Relaxed structures from a DFT study of these cases:
- Al in place of one Rh atom 0.2 Å below the Al/Rh-terminated RhAl(110) surface
- Al in place of one Rh atom 2.3 Å below the Al/Rh-terminated RhAl(110) surface
- Al in place of one Rh atom 4.3 Å below the Al/Rh-terminated RhAl(110) surface

They can include metastable forms, forms that only their symmetry keeps from distorting, and reference structures, such as a clean host or a free molecule. Many lattices were held, and may come from another functional. Learned potentials proposed many of the starting structures, and made any amorphous part.

A slab (37 Al and 35 Rh atoms), relaxed in rev-vdW-DF2 with the first 24 atoms held:
72
Lattice="8.9631 0 0 -2.9877 8.4505 0 0 0 24.1" pbc="T T F"
Rh 4.482 0 5.5
Al 1.992 0.704 5.5
Rh -0.498 1.408 5.5
Al 5.975 2.113 5.5
Rh 3.486 2.817 5.5
Al 0.996 3.521 5.5
Rh -1.494 4.225 5.5
Al 4.979 4.929 5.5
Rh 2.49 5.634 5.5
Al 0 6.338 5.5
Rh -2.49 7.042 5.5
Al 3.984 7.746 5.5
Al 0 0 7.613
Rh 6.473 0.704 7.613
Al 3.984 1.408 7.613
Rh 1.494 2.113 7.613
Al -0.996 2.817 7.613
Rh 5.477 3.521 7.613
Al 2.988 4.225 7.613
Rh 0.498 4.929 7.613
Al -1.992 5.634 7.613
Rh 4.482 6.338 7.613
Al 1.992 7.042 7.613
Rh -0.498 7.746 7.613
Rh 4.483 0.002 9.724
Al 1.992 0.704 9.702
Rh 8.463 1.407 9.724
Al 5.975 2.114 9.712
Rh 3.488 2.817 9.723
Al 0.998 3.516 9.71
Rh -1.495 4.226 9.726
Al 4.98 4.929 9.712
Rh 2.491 5.633 9.726
Al -0.002 6.343 9.71
Rh 6.471 7.042 9.723
Al 3.983 7.745 9.712
Al 0.003 0.001 11.844
Rh 6.473 0.704 11.828
Al 3.981 1.407 11.845
Rh 1.501 2.099 11.815
Al -0.996 2.821 11.841
Rh 5.479 3.524 11.835
Al 2.987 4.228 11.842
Rh 0.498 4.929 11.807
Al -1.991 5.631 11.842
Rh 4.48 6.334 11.835
Al 1.992 7.038 11.841
Rh -0.505 7.759 11.815
Rh -0.483 1.416 13.907
Rh 3.478 2.815 13.91
Al 1.002 3.509 13.891
Rh -1.437 4.245 13.949
Rh 2.433 5.614 13.949
Al -0.006 6.35 13.891
Rh -2.482 7.043 13.91
Rh 1.479 8.442 13.907
Al 5.977 2.11 13.958
Al 4.98 4.929 13.979
Al 3.983 7.749 13.958
Al 1.992 0.704 14.081
Rh 6.474 0.704 15.955
Rh 1.415 2.376 15.993
Rh 5.508 3.496 15.959
Rh 4.451 6.363 15.958
Rh -0.418 7.482 15.993
Al 0.03 0.016 16.128
Al 3.954 1.392 16.129
Al 7.883 2.708 16.201
Al 3.153 4.213 16.19
Al 6.806 5.645 16.19
Al 2.077 7.151 16.201
Al 0.498 4.93 16.314

A slab (37 Al and 35 Rh atoms), relaxed in rev-vdW-DF2 with the first 24 atoms held:
72
Lattice="8.9631 0 0 -2.9877 8.4505 0 0 0 24.1" pbc="T T F"
Rh 4.482 0 5.5
Al 1.992 0.704 5.5
Rh -0.498 1.408 5.5
Al 5.975 2.113 5.5
Rh 3.486 2.817 5.5
Al 0.996 3.521 5.5
Rh -1.494 4.225 5.5
Al 4.979 4.929 5.5
Rh 2.49 5.634 5.5
Al 0 6.338 5.5
Rh -2.49 7.042 5.5
Al 3.984 7.746 5.5
Al 0 0 7.613
Rh 6.473 0.704 7.613
Al 3.984 1.408 7.613
Rh 1.494 2.113 7.613
Al -0.996 2.817 7.613
Rh 5.477 3.521 7.613
Al 2.988 4.225 7.613
Rh 0.498 4.929 7.613
Al -1.992 5.634 7.613
Rh 4.482 6.338 7.613
Al 1.992 7.042 7.613
Rh -0.498 7.746 7.613
Rh 4.48 0.005 9.72
Al 1.995 0.705 9.71
Rh -0.498 1.408 9.726
Al 5.972 2.112 9.71
Rh 3.487 2.812 9.72
Al 0.995 3.524 9.714
Rh 7.464 4.224 9.723
Al 4.978 4.932 9.714
Rh 2.49 5.634 9.728
Al 0.002 6.335 9.714
Rh -2.485 7.043 9.723
Al 3.985 7.743 9.714
Al 0.001 0.001 11.83
Rh 6.465 0.703 11.824
Rh 1.502 2.115 11.824
Al 7.966 2.816 11.83
Rh 5.474 3.519 11.825
Al 2.991 4.221 11.82
Al -1.992 5.634 11.831
Al 1.989 7.046 11.82
Rh -0.494 7.749 11.825
Al 3.984 1.408 11.875
Rh 0.53 4.94 11.855
Rh 4.449 6.328 11.855
Rh -0.498 1.409 13.895
Rh 3.463 2.888 13.908
Rh -1.47 4.218 13.894
Rh 6.45 7.049 13.894
Rh 1.517 8.38 13.908
Al 2.01 0.711 13.987
Al 5.958 2.106 13.987
Al 0.957 3.448 13.969
Al 5.07 4.901 13.966
Al -0.091 6.366 13.966
Al 4.023 7.82 13.969
Al 2.49 5.634 14.232
Rh 0.633 4.977 15.917
Rh 4.347 6.291 15.917
Rh 6.471 0.698 15.982
Rh 1.496 2.119 15.982
Rh 5.486 3.53 15.977
Rh -0.507 7.738 15.977
Al -1.992 5.634 16.132
Al 3.984 1.409 16.2
Al -0.99 2.826 16.159
Al 5.97 8.442 16.159
Al 3.032 4.108 16.498
Al 1.947 7.16 16.497

A slab (37 Al and 35 Rh atoms), relaxed in rev-vdW-DF2 with the first 24 atoms held:
72
Lattice="8.9631 0 0 -2.9877 8.4505 0 0 0 24.1" pbc="T T F"
Rh 4.482 0 5.5
Al 1.992 0.704 5.5
Rh -0.498 1.408 5.5
Al 5.975 2.113 5.5
Rh 3.486 2.817 5.5
Al 0.996 3.521 5.5
Rh -1.494 4.225 5.5
Al 4.979 4.929 5.5
Rh 2.49 5.634 5.5
Al 0 6.338 5.5
Rh -2.49 7.042 5.5
Al 3.984 7.746 5.5
Al 0 0 7.613
Rh 6.473 0.704 7.613
Al 3.984 1.408 7.613
Rh 1.494 2.113 7.613
Al -0.996 2.817 7.613
Rh 5.477 3.521 7.613
Al 2.988 4.225 7.613
Rh 0.498 4.929 7.613
Al -1.992 5.634 7.613
Rh 4.482 6.338 7.613
Al 1.992 7.042 7.613
Rh -0.498 7.746 7.613
Rh 4.478 0.003 9.727
Al 1.992 0.704 9.742
Rh -0.494 1.405 9.727
Al 5.979 2.117 9.71
Rh 3.489 2.814 9.727
Al 1.007 3.492 9.669
Al 4.98 4.93 9.707
Al -0.01 6.367 9.669
Rh 6.471 7.045 9.727
Al 3.98 7.742 9.71
Rh -1.457 4.238 9.763
Rh 2.453 5.621 9.763
Rh 6.474 0.704 11.831
Rh 1.473 2.18 11.838
Al 7.931 2.748 11.844
Rh 5.496 3.513 11.83
Al 3.074 4.2 11.843
Al 6.885 5.659 11.843
Rh 4.463 6.346 11.83
Al 2.028 7.111 11.844
Rh -0.477 7.679 11.838
Al 0.017 0.006 11.858
Al 3.967 1.403 11.858
Al 0.498 4.929 11.925
Rh -1.43 4.249 13.841
Rh 2.426 5.609 13.841
Rh 4.477 0.004 13.92
Rh -0.493 1.404 13.92
Rh 3.486 2.813 13.918
Rh -2.49 7.045 13.918
Al 1.992 0.704 14.011
Al 5.984 2.121 13.996
Al 4.98 4.929 13.993
Al 3.976 7.737 13.996
Al 1.018 3.455 14.106
Al -0.021 6.403 14.106
Rh 6.474 0.704 15.977
Rh 1.507 2.088 16.046
Rh 5.488 3.529 15.974
Rh 0.498 4.929 16.017
Rh 4.471 6.329 15.974
Rh -0.511 7.77 16.046
Al 3.998 1.413 16.2
Al 7.965 2.819 16.204
Al 2.987 4.227 16.201
Al -1.991 5.631 16.2
Al 1.994 7.039 16.204
Al 5.962 8.445 16.201
